Relaxed point defects in CsGaSi2Sb4Se12 (P-42c)

Each is one defect in a periodic cell, named by the atoms that it adds and removes. Nearby atoms may have rearranged, and its site needn't be the most stable one. Unless it was free, the lattice is the bulk crystal's, which may come from another functional.

Ga in place of one Cs atom (Cs3Ga5Sb16Se48Si8, charge +2), loosely relaxed in r2SCAN+rVV10:
80
Lattice="0 10.6888 -10.273 10.6888 0 -10.273 -10.6888 0 -10.273" pbc="T T T"
Ga 0.006 10.663 -30.768
Se 1.291 9.359 -27.04
Sb 2.411 7.771 -25.364
Se 4.269 9.425 -24.593
Se -1.37 9.203 -24.264
Cs 0.009 5.325 -23.082
Si 5.332 8.04 -23.112
Se 3.887 6.625 -22.038
Se 1.027 9.026 -21.921
Se -3.971 9.397 -21.934
Se 6.401 9.41 -21.622
Sb 2.273 2.889 -20.604
Sb -2.263 7.775 -20.621
Sb -7.763 8.32 -20.26
Sb 2.862 8.27 -20.289
Ga -5.314 10.679 -20.055
Se 1.327 6.318 -19.452
Se -1.326 4.369 -19.436
Se 6.633 6.767 -19.065
Se 9.023 9.588 -19.142
Se -1.678 9.713 -19.061
Se 1.687 0.956 -19.037
Se 4.088 3.77 -18.972
Se -4.086 6.922 -18.98
Si 2.706 5.28 -17.947
Si -2.71 5.417 -17.943
Se 6.663 3.841 -16.928
Se -4.124 3.963 -16.904
Se 4.118 6.738 -16.913
Se -6.669 6.847 -16.935
Se -1.62 1.24 -16.837
Se 1.609 9.452 -16.839
Se 1.296 4.241 -16.481
Se 9.423 6.422 -16.521
Se -1.297 6.454 -16.479
Sb 7.711 8.248 -15.759
Sb 2.916 2.359 -15.642
Sb -2.909 8.346 -15.642
Ga -0.11 0.055 -15.386
Ga 0.102 10.65 -15.391
Sb -2.439 2.989 -15.169
Sb 2.432 7.705 -15.174
Sb 8.283 2.912 -15.097
Se -4.322 1.348 -14.339
Se 6.413 1.274 -14.312
Se 4.319 9.343 -14.342
Se 1.126 1.533 -13.97
Se -6.833 4.15 -13.966
Se 6.827 6.536 -13.981
Se -1.12 9.163 -13.967
Se 3.872 4.048 -13.879
Se -3.877 6.653 -13.89
Si -5.396 2.747 -12.909
Si 5.398 7.943 -12.919
Si 5.359 2.663 -12.83
Cs -0.001 5.35 -12.821
Se 6.812 4.071 -11.758
Se -1.157 1.596 -11.691
Se -4.04 4.061 -11.66
Se 4.048 6.635 -11.66
Se 1.168 9.098 -11.682
Se -6.689 1.286 -11.634
Se 9.675 1.665 -11.627
Se 4.29 1.289 -11.344
Sb 2.397 2.896 -10.547
Sb -2.404 7.796 -10.548
Ga -0.002 0.018 -10.239
Sb -2.917 2.371 -9.995
Sb 7.827 2.421 -10.007
Se -1.275 4.241 -9.175
Se 1.277 6.446 -9.183
Se 1.66 1.095 -8.876
Se 4.051 3.915 -8.789
Cs 5.335 0.006 -7.77
Si -2.659 5.334 -7.702
Si 2.652 5.351 -7.705
Se -1.332 1.304 -6.503
Se 1.26 4.266 -6.249
Sb 2.969 2.441 -5.476
Se 1.36 1.488 -3.715

Ga in place of one Cs atom (Cs3Ga5Sb16Se48Si8, charge +1, atomic moments summing to 0.6 μB), loosely relaxed in r2SCAN+rVV10:
80
Lattice="0 10.6888 -10.273 10.6888 0 -10.273 -10.6888 0 -10.273" pbc="T T T"
Se 1.388 9.412 -27.065
Sb 2.413 7.769 -25.377
Se 4.276 9.418 -24.605
Se -1.282 9.184 -24.272
Cs 0.004 5.317 -23.085
Si 5.34 8.039 -23.119
Se 3.901 6.629 -22.035
Se 1.061 9.044 -21.948
Se -4.102 9.424 -21.81
Se 6.419 9.416 -21.64
Sb 2.353 2.877 -20.682
Sb -2.334 7.774 -20.706
Ga -10.666 10.676 -20.518
Sb 2.872 8.283 -20.293
Sb -7.767 8.295 -20.247
Ga -5.293 10.683 -19.628
Se 1.318 6.35 -19.457
Se -1.32 4.338 -19.44
Se 1.67 1.016 -19.061
Se 6.651 6.794 -19.064
Se 9.063 9.579 -19.15
Se -1.672 9.652 -19.101
Se 4.102 3.815 -19.005
Se -4.101 6.879 -19.018
Si 2.705 5.296 -17.972
Si -2.712 5.403 -17.967
Se -1.628 1.207 -16.85
Se -4.118 3.947 -16.913
Se 6.666 3.884 -16.917
Se -6.662 6.801 -16.919
Se 4.11 6.756 -16.925
Se 1.618 9.5 -16.848
Se 1.311 4.245 -16.5
Se 9.426 6.444 -16.504
Se -1.313 6.451 -16.502
Sb 2.936 2.359 -15.67
Sb 7.734 8.278 -15.722
Sb -2.922 8.351 -15.669
Ga -0.08 0.045 -15.411
Ga 0.068 10.671 -15.408
Sb -2.433 2.967 -15.179
Sb 2.426 7.737 -15.186
Sb 8.295 2.899 -15.119
Se -4.305 1.336 -14.334
Se 6.405 1.284 -14.325
Se 4.303 9.362 -14.337
Se 1.12 1.575 -14.011
Se -1.097 9.104 -14.009
Se 3.868 4.047 -13.892
Se -6.841 4.09 -13.908
Se 6.829 6.588 -13.937
Se -3.875 6.657 -13.904
Si -5.369 2.709 -12.86
Si 5.372 7.98 -12.878
Si 5.351 2.666 -12.839
Cs 0.003 5.355 -12.846
Se 6.798 4.068 -11.755
Se -1.176 1.594 -11.694
Se -3.976 4.073 -11.694
Se 3.988 6.626 -11.698
Se 1.189 9.103 -11.676
Se 9.638 1.646 -11.644
Se -6.543 1.251 -11.501
Se 4.273 1.286 -11.365
Sb 2.381 2.89 -10.558
Sb -2.386 7.802 -10.559
Ga -0.023 0.004 -10.269
Sb -2.906 2.397 -9.98
Sb 7.812 2.41 -10.009
Se -1.26 4.272 -9.177
Se 1.271 6.416 -9.184
Se 1.613 1.103 -8.89
Se 4.035 3.886 -8.788
Cs 5.334 0.009 -7.751
Si 2.641 5.326 -7.7
Si -2.643 5.359 -7.698
Se -1.46 1.214 -6.529
Se 1.258 4.247 -6.235
Sb 2.931 2.407 -5.426
Se 1.247 1.533 -3.714

Ga in place of one Sb atom (Cs4Ga5Sb15Se48Si8, charge -2), relaxed in r2SCAN+rVV10:
80
Lattice="0 10.6888 -10.273 10.6888 0 -10.273 -10.6888 0 -10.273" pbc="T T T"
Se 1.6 9.548 -27.046
Ga 0.001 10.648 -25.606
Sb 2.463 7.809 -25.359
Se 4.4 9.401 -24.667
Se -1.112 8.993 -24.257
Cs 0.151 5.457 -23.016
Se 3.875 6.657 -22.132
Se 1.058 9.038 -21.937
Se -4.26 9.399 -21.657
Se 6.484 9.388 -21.734
Sb -2.291 7.87 -20.814
Sb 2.384 2.948 -20.739
Ga 0.012 10.687 -20.646
Sb -7.782 8.297 -20.279
Ga 2.935 8.376 -20.259
Se -1.263 4.229 -19.486
Se 1.343 6.313 -19.505
Se 9.065 9.57 -19.152
Se -1.679 9.719 -19.169
Se 1.599 1.099 -19.136
Se -3.985 6.811 -19.075
Se 6.584 6.795 -19.088
Se 4.06 3.792 -18.938
Cs 5.179 10.448 -18.117
Si -8.007 5.349 -17.96
Si -2.611 5.346 -18.013
Si 2.621 5.317 -17.997
Si 7.986 5.374 -17.991
Se -4.034 3.909 -16.937
Se 6.625 3.916 -16.867
Se -6.599 6.798 -16.901
Se 1.593 9.525 -16.875
Se -1.634 1.066 -16.751
Se 4.054 6.709 -16.849
Se -1.219 6.432 -16.562
Se 1.275 4.215 -16.477
Se 9.373 6.464 -16.543
Sb -2.854 8.28 -15.707
Sb 7.753 8.318 -15.675
Sb 2.875 2.356 -15.639
Ga 0.031 10.68 -15.436
Sb 2.374 7.775 -15.18
Sb -2.408 2.9 -15.148
Sb 8.325 2.953 -15.118
Se -4.344 1.349 -14.319
Se 6.443 1.329 -14.293
Se 4.265 9.384 -14.315
Se -3.824 6.615 -13.962
Se -1.088 9.075 -14.03
Se 1.116 1.588 -13.946
Se 3.882 4.047 -13.905
Se -6.877 4.091 -13.912
Se 6.799 6.62 -13.909
Cs -0.024 5.336 -12.86
Si -5.336 7.955 -12.868
Si -5.398 2.734 -12.828
Si 5.333 2.676 -12.81
Si 5.352 8.01 -12.842
Se 9.556 1.614 -11.692
Se -1.164 1.674 -11.721
Se -3.967 4.134 -11.734
Se 6.771 4.072 -11.714
Se 3.905 6.615 -11.748
Se 1.135 9.076 -11.677
Se -6.448 1.32 -11.38
Se 4.245 1.268 -11.382
Sb 2.387 2.912 -10.542
Sb -2.399 7.782 -10.55
Ga 10.676 0.005 -10.283
Sb -2.933 2.415 -10.049
Sb 7.768 2.358 -10.001
Se -1.316 4.283 -9.169
Se 1.296 6.416 -9.165
Se 1.521 1.2 -8.888
Se 4.058 3.891 -8.767
Cs -5.333 0.019 -7.696
Se -1.599 1.174 -6.515
Se 1.29 4.28 -6.229
Sb 2.912 2.381 -5.416
Se 1.142 1.593 -3.746

Ga in place of one Sb atom (Cs4Ga5Sb15Se48Si8, charge -1, atomic moments summing to 0.5 μB), relaxed in r2SCAN+rVV10:
80
Lattice="0 10.6888 -10.273 10.6888 0 -10.273 -10.6888 0 -10.273" pbc="T T T"
Se 1.597 9.541 -27.043
Ga -0.009 10.666 -25.623
Sb 2.443 7.785 -25.382
Se 4.341 9.395 -24.604
Se -1.113 9.021 -24.247
Cs 0.093 5.403 -23.051
Se 3.976 6.606 -22.022
Se 1.173 9.153 -21.991
Se 6.497 9.406 -21.699
Se -4.276 9.4 -21.647
Sb 2.375 2.925 -20.76
Sb -2.341 7.839 -20.819
Ga 2.742 8.117 -20.475
Sb -7.786 8.3 -20.285
Se -1.28 4.236 -19.467
Se 1.283 6.375 -19.447
Se -1.625 9.645 -19.162
Se 1.616 1.095 -19.132
Se -4.01 6.809 -19.07
Se 6.614 6.811 -19.069
Se 9.082 9.577 -19.141
Se 4.06 3.851 -18.998
Cs 5.173 10.467 -18.129
Si -2.638 5.339 -17.997
Si 2.653 5.346 -17.991
Si -8.005 5.356 -17.973
Si 7.998 5.369 -17.976
Se -4.054 3.896 -16.925
Se 6.615 3.921 -16.87
Se -6.599 6.809 -16.908
Se 4.067 6.76 -16.872
Se 1.604 9.536 -16.865
Se -1.638 1.079 -16.77
Se 1.295 4.243 -16.499
Se -1.254 6.421 -16.537
Se 9.382 6.452 -16.518
Sb 2.887 2.368 -15.651
Sb -2.868 8.294 -15.698
Sb 7.767 8.317 -15.656
Sb 2.373 7.781 -15.172
Sb -2.407 2.9 -15.146
Sb 8.314 2.934 -15.133
Se -4.332 1.332 -14.321
Se 6.433 1.314 -14.302
Se 4.262 9.389 -14.31
Se 1.102 1.623 -13.978
Se -1.087 9.078 -14.036
Se -6.855 4.086 -13.912
Se 3.882 4.051 -13.909
Se -3.839 6.633 -13.936
Se 6.796 6.626 -13.9
Cs -0.021 5.338 -12.853
Si -5.381 2.721 -12.834
Si 5.338 2.676 -12.822
Si -5.316 7.992 -12.835
Si 5.337 8.01 -12.837
Se 3.893 6.609 -11.751
Se -1.147 1.648 -11.691
Se 9.564 1.616 -11.686
Se -3.928 4.108 -11.747
Se 6.783 4.071 -11.734
Se 1.132 9.077 -11.684
Se -6.448 1.319 -11.381
Se 4.252 1.279 -11.382
Sb 2.393 2.919 -10.543
Sb -2.371 7.784 -10.533
Ga 0.03 0.01 -10.316
Sb -2.925 2.408 -10.028
Sb 7.772 2.365 -10.006
Se -1.31 4.283 -9.166
Se 1.291 6.417 -9.173
Se 1.564 1.191 -8.87
Se 4.063 3.898 -8.774
Cs -5.338 0.019 -7.689
Se -1.607 1.164 -6.539
Se 1.298 4.285 -6.237
Sb 2.911 2.391 -5.413
Ga 0.022 0.002 -5.173
Se 1.129 1.605 -3.753
Ga -0.001 0.005 -0.009

Si in place of one Se atom (Cs4Ga4Sb16Se47Si9, charge -2), loosely relaxed in r2SCAN+rVV10:
80
Lattice="0 10.6888 -10.273 10.6888 0 -10.273 -10.6888 0 -10.273" pbc="T T T"
Se 1.682 9.632 -27.194
Ga 0.03 10.673 -25.752
Sb 2.42 7.83 -25.519
Se 4.304 9.417 -24.642
Se -1.03 9.008 -24.367
Cs -0.055 5.387 -23.186
Si -5.237 8.1 -23.047
Se 3.827 6.562 -22.202
Se 1.041 9.055 -21.921
Se 6.387 9.368 -21.673
Se -4.085 9.427 -21.607
Sb 2.21 3.386 -20.711
Sb -2.131 7.785 -20.736
Ga 0.028 0.135 -20.574
Sb 2.672 7.899 -20.253
Sb -7.755 8.371 -20.267
Si 1.051 5.879 -19.636
Se -1.283 4.215 -19.505
Se 1.469 1.416 -19.162
Se 9.077 9.634 -19.195
Se -3.93 6.823 -19.074
Se 6.612 6.826 -19.08
Se -1.607 9.663 -19.072
Se 4.042 3.914 -18.944
Cs 5.151 10.428 -18.084
Si -2.595 5.333 -18.006
Si -7.965 5.359 -17.998
Si 2.512 5.302 -17.921
Se -6.555 6.816 -16.952
Se -4.021 3.932 -16.893
Se 6.581 3.918 -16.878
Se -1.6 1.112 -16.839
Se 3.989 6.728 -16.807
Se 1.583 9.508 -16.777
Se 9.374 6.413 -16.558
Se -1.21 6.429 -16.536
Se 1.256 4.159 -16.355
Sb -2.853 8.286 -15.721
Sb 7.789 8.3 -15.692
Sb 2.916 2.355 -15.577
Sb -2.365 2.885 -15.161
Sb 8.261 2.949 -15.115
Sb 2.426 7.807 -15.049
Se -4.234 1.271 -14.371
Se 6.384 1.338 -14.272
Se 4.336 9.435 -14.276
Se -6.744 3.985 -13.964
Se -3.888 6.632 -13.971
Se -1.124 9.072 -14
Se 1.156 1.46 -13.946
Se 6.845 6.658 -13.878
Se 3.841 4.073 -13.833
Si -5.364 7.997 -12.887
Si -5.325 2.581 -12.815
Si 5.307 2.696 -12.772
Cs -0.031 5.311 -12.844
Se -3.844 4.081 -11.872
Se -1.111 1.616 -11.669
Se 9.477 1.628 -11.741
Se 3.988 6.696 -11.703
Se 1.171 9.165 -11.658
Se 6.73 4.064 -11.649
Se 4.198 1.26 -11.383
Se -6.291 1.321 -11.283
Sb -2.383 7.817 -10.553
Sb 2.376 2.909 -10.509
Ga 0.02 0.018 -10.235
Sb -2.979 2.4 -10.096
Sb 7.705 2.279 -9.998
Se -1.329 4.26 -9.18
Se 1.342 6.434 -9.201
Se 1.607 1.156 -8.824
Se 4.094 3.891 -8.79
Cs -5.351 0.139 -7.767
Si -2.712 5.34 -7.738
Se -1.635 1.168 -6.494
Se 1.346 4.293 -6.249
Sb 2.915 2.351 -5.417
Ga -0.005 0.014 -5.116
Se 1.123 1.631 -3.735

Si in place of one Se atom (Cs4Ga4Sb16Se47Si9, charge -1, atomic moments summing to 0.4 μB), loosely relaxed in r2SCAN+rVV10:
80
Lattice="0 10.6888 -10.273 10.6888 0 -10.273 -10.6888 0 -10.273" pbc="T T T"
Se 1.666 9.609 -27.163
Sb 2.403 7.827 -25.472
Se 4.282 9.414 -24.602
Se -1.073 9.052 -24.359
Cs -0.022 5.374 -23.227
Si -5.287 8.067 -23.095
Se 3.865 6.579 -22.136
Se 1.061 9.045 -21.947
Se 6.397 9.386 -21.654
Se -4.192 9.444 -21.649
Sb 2.322 3.128 -20.785
Sb -2.32 7.812 -20.787
Ga 0.008 0.077 -20.576
Sb 2.747 8.037 -20.258
Sb -7.778 8.359 -20.273
Si 1.286 5.854 -19.744
Se -1.265 4.341 -19.474
Se 1.541 1.263 -19.171
Se 9.063 9.613 -19.186
Se 6.584 6.822 -19.07
Se -1.611 9.622 -19.116
Se 4.059 3.823 -18.95
Se -4.028 6.856 -19.034
Cs 5.223 10.514 -18.058
Si -7.994 5.349 -17.989
Si -2.635 5.4 -17.979
Si 7.967 5.361 -17.999
Si 2.587 5.26 -17.895
Se -4.021 3.943 -16.897
Se 6.59 3.918 -16.877
Se -6.597 6.802 -16.917
Se -1.583 1.142 -16.848
Se 4.027 6.718 -16.808
Se 1.574 9.492 -16.799
Se 9.376 6.44 -16.563
Se -1.236 6.468 -16.518
Se 1.281 4.166 -16.354
Sb -2.884 8.325 -15.678
Sb 7.776 8.315 -15.702
Sb 2.928 2.35 -15.561
Ga 0.028 0.002 -15.468
Sb -2.361 2.899 -15.162
Sb 8.279 2.931 -15.138
Sb 2.405 7.779 -15.083
Se -4.241 1.285 -14.365
Se 6.403 1.337 -14.268
Se 4.297 9.415 -14.306
Se -6.764 4.025 -13.98
Se -1.144 9.111 -13.98
Se 1.154 1.481 -13.939
Se -3.881 6.641 -13.944
Se 6.825 6.652 -13.909
Se 3.849 4.068 -13.815
Si -5.342 2.625 -12.854
Si -5.354 8.01 -12.859
Si 5.336 2.701 -12.769
Cs -0.013 5.315 -12.801
Se -3.873 4.072 -11.829
Se -1.115 1.628 -11.666
Se 9.53 1.665 -11.699
Se 6.771 4.101 -11.689
Se 3.947 6.683 -11.727
Se 1.14 9.121 -11.674
Se -6.391 1.318 -11.365
Se 4.263 1.278 -11.339
Sb 2.379 2.884 -10.501
Sb -2.405 7.797 -10.542
Ga 0.017 0.003 -10.267
Sb -2.937 2.412 -10.048
Sb 7.78 2.401 -9.978
Se -1.329 4.29 -9.176
Se 1.322 6.432 -9.192
Se 1.632 1.093 -8.845
Se 4.075 3.879 -8.771
Cs -5.363 0.086 -7.705
Se -1.635 1.148 -6.529
Se 1.308 4.275 -6.252
Sb 2.911 2.362 -5.433
Ga -0.01 0.001 -5.136
Se 1.134 1.605 -3.754

Si in place of one Ga atom (Cs4Ga3Sb16Se48Si9, charge +1), relaxed in r2SCAN+rVV10:
80
Lattice="0 10.6888 -10.273 10.6888 0 -10.273 -10.6888 0 -10.273" pbc="T T T"
Se 1.649 9.604 -27.068
Ga 0 10.683 -25.662
Sb 2.433 7.799 -25.431
Se 4.324 9.4 -24.593
Se -1.095 9.054 -24.253
Cs -0.005 5.419 -23.144
Se 3.936 6.63 -22.009
Se 1.149 9.076 -21.955
Se 6.47 9.432 -21.657
Se -4.298 9.4 -21.628
Sb 2.358 2.9 -20.885
Sb -2.386 7.803 -20.825
Sb 2.893 8.286 -20.267
Sb -7.774 8.308 -20.217
Se 1.29 6.367 -19.476
Se -1.26 4.236 -19.446
Se 1.445 1.127 -19.196
Se -1.613 9.573 -19.153
Se 9.248 9.551 -19.192
Se 4.011 3.783 -19.068
Se -4.034 6.784 -19.063
Se 6.672 6.902 -19.066
Si -2.663 5.321 -17.988
Si 2.666 5.293 -17.999
Si 8.015 5.392 -17.996
Cs 5.266 10.679 -17.932
Se -4.087 3.87 -16.937
Se 6.6 3.938 -16.94
Se 4.082 6.745 -16.944
Se -6.603 6.815 -16.942
Se 1.617 9.552 -16.855
Se -1.654 1.072 -16.793
Se 1.307 4.221 -16.507
Se -1.283 6.374 -16.506
Se 9.375 6.459 -16.504
Sb -2.879 8.263 -15.667
Sb 2.923 2.373 -15.61
Sb 7.765 8.313 -15.61
Sb -2.433 2.882 -15.158
Sb 8.302 2.939 -15.211
Sb 2.385 7.747 -15.213
Se -4.323 1.282 -14.315
Se 6.451 1.311 -14.324
Se 4.238 9.371 -14.323
Se 1.095 1.625 -13.981
Se -1.059 9.038 -14.04
Se -6.843 4.065 -13.866
Se 3.914 4.059 -13.868
Se -3.849 6.62 -13.869
Se 6.776 6.625 -13.867
Cs 0.005 5.264 -12.871
Si -5.372 2.663 -12.826
Si 5.384 2.665 -12.821
Si -5.315 8.025 -12.828
Si 5.309 8.02 -12.82
Se -1.142 1.616 -11.679
Se 6.87 4.037 -11.737
Se -3.935 4.057 -11.732
Se 3.82 6.648 -11.742
Se 9.538 1.452 -11.638
Se 1.151 9.231 -11.643
Se -6.465 1.258 -11.38
Se 4.302 1.287 -11.356
Sb 2.389 2.88 -10.553
Sb -2.362 7.784 -10.61
Ga 0.002 -0.001 -10.289
Si 0 10.684 -10.289
Sb -2.891 2.401 -9.992
Sb 7.774 2.376 -9.94
Se -1.292 4.32 -9.197
Se 1.263 6.444 -9.175
Se 1.617 1.112 -8.879
Se 4.035 3.899 -8.79
Cs -5.265 0.007 -7.661
Si 2.664 5.36 -7.714
Se -1.623 1.132 -6.58
Se 1.279 4.307 -6.234
Sb 2.876 2.422 -5.39
Ga -0.001 -0.001 -5.18
Se 1.056 1.647 -3.763

Si in place of one Sb atom (Cs4Ga4Sb15Se48Si9, charge +1), relaxed in r2SCAN+rVV10:
80
Lattice="0 10.6888 -10.273 10.6888 0 -10.273 -10.6888 0 -10.273" pbc="T T T"
Se 1.641 9.542 -27.074
Sb 2.358 7.707 -25.448
Se 4.192 9.351 -24.503
Se -1.023 9.051 -24.256
Cs -0.23 5.165 -23.225
Si -5.333 8.051 -23.109
Si 5.385 8.08 -23.06
Se 1.523 9.362 -22.002
Se 4.131 6.575 -21.714
Se -4.234 9.429 -21.649
Se 6.501 9.455 -21.643
Sb -2.424 7.731 -20.866
Si 2.377 7.682 -20.935
Sb 2.318 2.871 -20.845
Ga 0.008 0.014 -20.502
Sb -7.773 8.3 -20.28
Se -1.329 4.313 -19.453
Se 1.214 6.688 -19.325
Se 4.024 4.009 -19.191
Se 1.629 1.136 -19.105
Se 6.691 6.825 -19.052
Se -1.454 9.37 -19.149
Se 9.106 9.572 -19.097
Se -4.079 6.84 -19.048
Si -7.981 5.337 -17.982
Si -2.72 5.357 -17.965
Si 2.732 5.432 -18.008
Cs -5.36 10.634 -17.968
Cs 5.299 10.631 -18.019
Se 6.585 3.877 -16.986
Se -4.103 3.892 -16.89
Se -6.59 6.787 -16.888
Se 4.111 6.859 -16.914
Se -1.634 1.121 -16.815
Se 1.61 9.558 -16.792
Se 1.293 4.368 -16.593
Se -1.347 6.409 -16.468
Se 9.402 6.38 -16.485
Sb 2.898 2.468 -15.731
Sb -2.925 8.31 -15.605
Sb 7.854 8.316 -15.646
Ga 0.009 0.011 -15.428
Ga -0.024 10.669 -15.411
Sb 8.223 2.836 -15.235
Sb -2.404 2.912 -15.152
Sb 2.418 7.799 -15.129
Se 6.306 1.287 -14.373
Se -4.283 1.299 -14.304
Se 4.281 9.434 -14.303
Se 1.101 1.693 -14.076
Se -1.101 9.048 -13.978
Se -6.826 4.068 -13.853
Se 3.86 4.116 -13.943
Se 6.806 6.658 -13.913
Se -3.916 6.623 -13.842
Si 5.301 2.704 -12.879
Si -5.346 2.673 -12.82
Cs 0.029 5.36 -12.832
Se -3.841 4.036 -11.754
Se 6.794 4.075 -11.816
Se 3.921 6.636 -11.759
Se 1.149 9.119 -11.66
Se -1.092 1.525 -11.649
Se 9.542 1.603 -11.648
Se 4.245 1.326 -11.405
Se -6.432 1.305 -11.342
Sb 2.381 2.929 -10.523
Sb -2.318 7.818 -10.527
Ga 0.045 0.011 -10.154
Sb -2.86 2.364 -9.982
Sb 7.751 2.425 -10.015
Se -1.252 4.258 -9.175
Se 1.314 6.407 -9.173
Se 1.654 1.158 -8.816
Se 4.084 3.885 -8.79
Si -2.652 5.334 -7.716
Se -1.691 1.009 -6.576
Se 1.318 4.269 -6.241
Sb 2.896 2.389 -5.351
Se 1.035 1.65 -3.749

Sb in place of one Se atom (Cs4Ga4Sb17Se47Si8, charge -1), relaxed in r2SCAN+rVV10:
80
Lattice="0 10.6888 -10.273 10.6888 0 -10.273 -10.6888 0 -10.273" pbc="T T T"
Se 1.639 9.597 -27.122
Ga -0.004 10.663 -25.69
Sb 2.437 7.823 -25.454
Se 4.35 9.422 -24.658
Se -1.084 9.014 -24.301
Cs -0.078 5.3 -23.282
Si -5.278 8.041 -23.061
Se 3.907 6.674 -22.107
Se 1.135 9.214 -22.01
Se 6.492 9.42 -21.701
Se -4.168 9.395 -21.61
Sb 2.357 3.077 -20.799
Sb -2.185 7.79 -20.745
Ga 0.016 0.048 -20.563
Sb -7.769 8.316 -20.271
Sb 2.845 8.263 -20.317
Sb 1.007 6.174 -19.77
Se -1.334 4.083 -19.362
Se 1.53 1.257 -19.158
Se -3.945 6.8 -19.065
Se 6.606 6.837 -19.069
Se 9.086 9.607 -19.148
Se -1.616 9.698 -19.137
Se 4.035 3.864 -18.962
Si -7.982 5.345 -17.981
Si -2.663 5.286 -17.953
Si 7.975 5.364 -17.991
Cs 5.265 10.587 -18.008
Si 2.548 5.285 -17.938
Se 6.583 3.921 -16.886
Se 4.006 6.739 -16.885
Se -6.579 6.804 -16.925
Se -1.645 1.097 -16.785
Se -4.101 3.913 -16.827
Se 1.627 9.542 -16.824
Se -1.244 6.368 -16.511
Se 9.374 6.444 -16.55
Se 1.26 4.172 -16.398
Sb -2.843 8.272 -15.721
Sb 7.767 8.3 -15.659
Sb 2.9 2.335 -15.608
Sb 8.273 2.925 -15.155
Sb -2.404 2.885 -15.117
Sb 2.414 7.795 -15.118
Se -4.285 1.283 -14.295
Se 6.407 1.313 -14.304
Se 4.319 9.394 -14.289
Se 1.112 1.54 -13.961
Se -1.078 9.054 -14.04
Se -6.816 4.038 -13.883
Se 3.862 4.052 -13.88
Se -3.845 6.634 -13.945
Se 6.817 6.618 -13.893
Si -5.291 8.039 -12.882
Si -5.363 2.639 -12.796
Si 5.331 2.682 -12.815
Cs -0.004 5.334 -12.84
Se -3.931 4.104 -11.772
Se 9.505 1.586 -11.725
Se -1.148 1.684 -11.697
Se 6.765 4.056 -11.698
Se 3.944 6.64 -11.723
Se 1.151 9.101 -11.668
Se 4.245 1.271 -11.384
Se -6.389 1.298 -11.303
Sb 2.409 2.926 -10.537
Sb -2.363 7.805 -10.526
Ga 0.008 0.08 -10.3
Sb 7.716 2.272 -10.03
Sb -2.949 2.42 -10.038
Se -1.323 4.284 -9.165
Se 1.316 6.407 -9.181
Se 1.582 1.197 -8.856
Se 4.095 3.891 -8.778
Cs -5.343 0.055 -7.737
Se -1.617 1.153 -6.536
Se 1.321 4.272 -6.245
Sb 2.918 2.381 -5.38
Ga 0.013 0.002 -5.161
Se 1.118 1.604 -3.737

Sb in place of one Cs atom (Cs3Ga4Sb17Se48Si8, charge +4), loosely relaxed in r2SCAN+rVV10:
80
Lattice="0 10.6888 -10.273 10.6888 0 -10.273 -10.6888 0 -10.273" pbc="T T T"
Se 1.253 9.264 -27.077
Sb -2.821 8.328 -25.799
Sb 2.461 7.601 -25.372
Se 4.141 9.396 -24.556
Se -0.893 9.025 -24.248
Cs -0.015 5.294 -23.067
Si 5.293 8.007 -23.128
Si -5.223 8.17 -22.92
Se 3.855 6.602 -22.035
Se 1.207 9.161 -21.784
Se 6.388 9.376 -21.66
Se -4.308 9.607 -21.368
Sb 2.42 2.943 -20.809
Sb -2.422 8.006 -20.627
Sb -8.009 8.206 -20.465
Sb 3.004 8.262 -20.19
Se -1.259 4.235 -19.473
Se 1.309 6.439 -19.384
Se 9.058 9.492 -19.179
Se 1.4 1.097 -19.139
Se 4.044 3.844 -19.015
Se -4.021 6.779 -19.045
Se 6.573 6.854 -18.934
Se -1.152 9.53 -18.726
Sb -7.399 10.142 -18.209
Si -7.927 5.419 -18.071
Si -2.633 5.286 -17.981
Si 2.662 5.316 -17.928
Si 7.968 5.384 -17.893
Cs 5.45 10.678 -17.941
Se -6.591 7.021 -17.066
Se -4.105 3.865 -16.947
Se 6.506 3.915 -16.855
Se -1.616 1.148 -16.761
Se 4.139 6.66 -16.803
Se 1.868 9.482 -16.813
Se 1.25 4.215 -16.511
Se -1.304 6.357 -16.467
Se 9.365 6.374 -16.383
Sb -2.986 8.237 -15.774
Sb 2.933 2.423 -15.662
Ga 0.138 10.588 -15.589
Ga -0.065 0.17 -15.255
Sb -2.48 2.943 -15.126
Sb 2.503 7.724 -15.069
Se 6.258 1.106 -14.456
Se -4.321 1.297 -14.266
Se -1.236 9.245 -14.168
Se 4.342 9.389 -14.199
Se 3.98 4.089 -13.953
Se 1.237 1.602 -13.91
Se -3.936 6.639 -13.943
Se -6.882 4.045 -13.802
Se 7.016 6.784 -13.574
Si 5.397 2.627 -12.942
Si -5.375 2.672 -12.775
Cs -0.122 5.24 -12.826
Se 6.948 3.999 -11.973
Se 1.067 9.099 -11.904
Se 9.61 1.621 -11.728
Se -3.926 4.058 -11.687
Se 4.128 6.62 -11.59
Se -1.188 1.509 -11.501
Se 4.363 1.311 -11.395
Se -6.492 1.257 -11.342
Sb 2.502 2.948 -10.576
Sb -2.503 7.696 -10.532
Ga -0.161 10.557 -10.427
Ga 0.201 0.133 -10.12
Sb 7.796 2.394 -10.081
Sb -2.974 2.414 -9.887
Se 1.188 6.389 -9.182
Se -1.342 4.292 -9.064
Se 4.183 4.043 -8.897
Se 1.838 1.25 -8.78
Se -1.313 0.994 -7.058
Se 1.437 4.398 -6.265
Sb 2.986 2.452 -5.446
Sb -2.554 2.559 -5.171
Se 1.033 1.676 -3.979
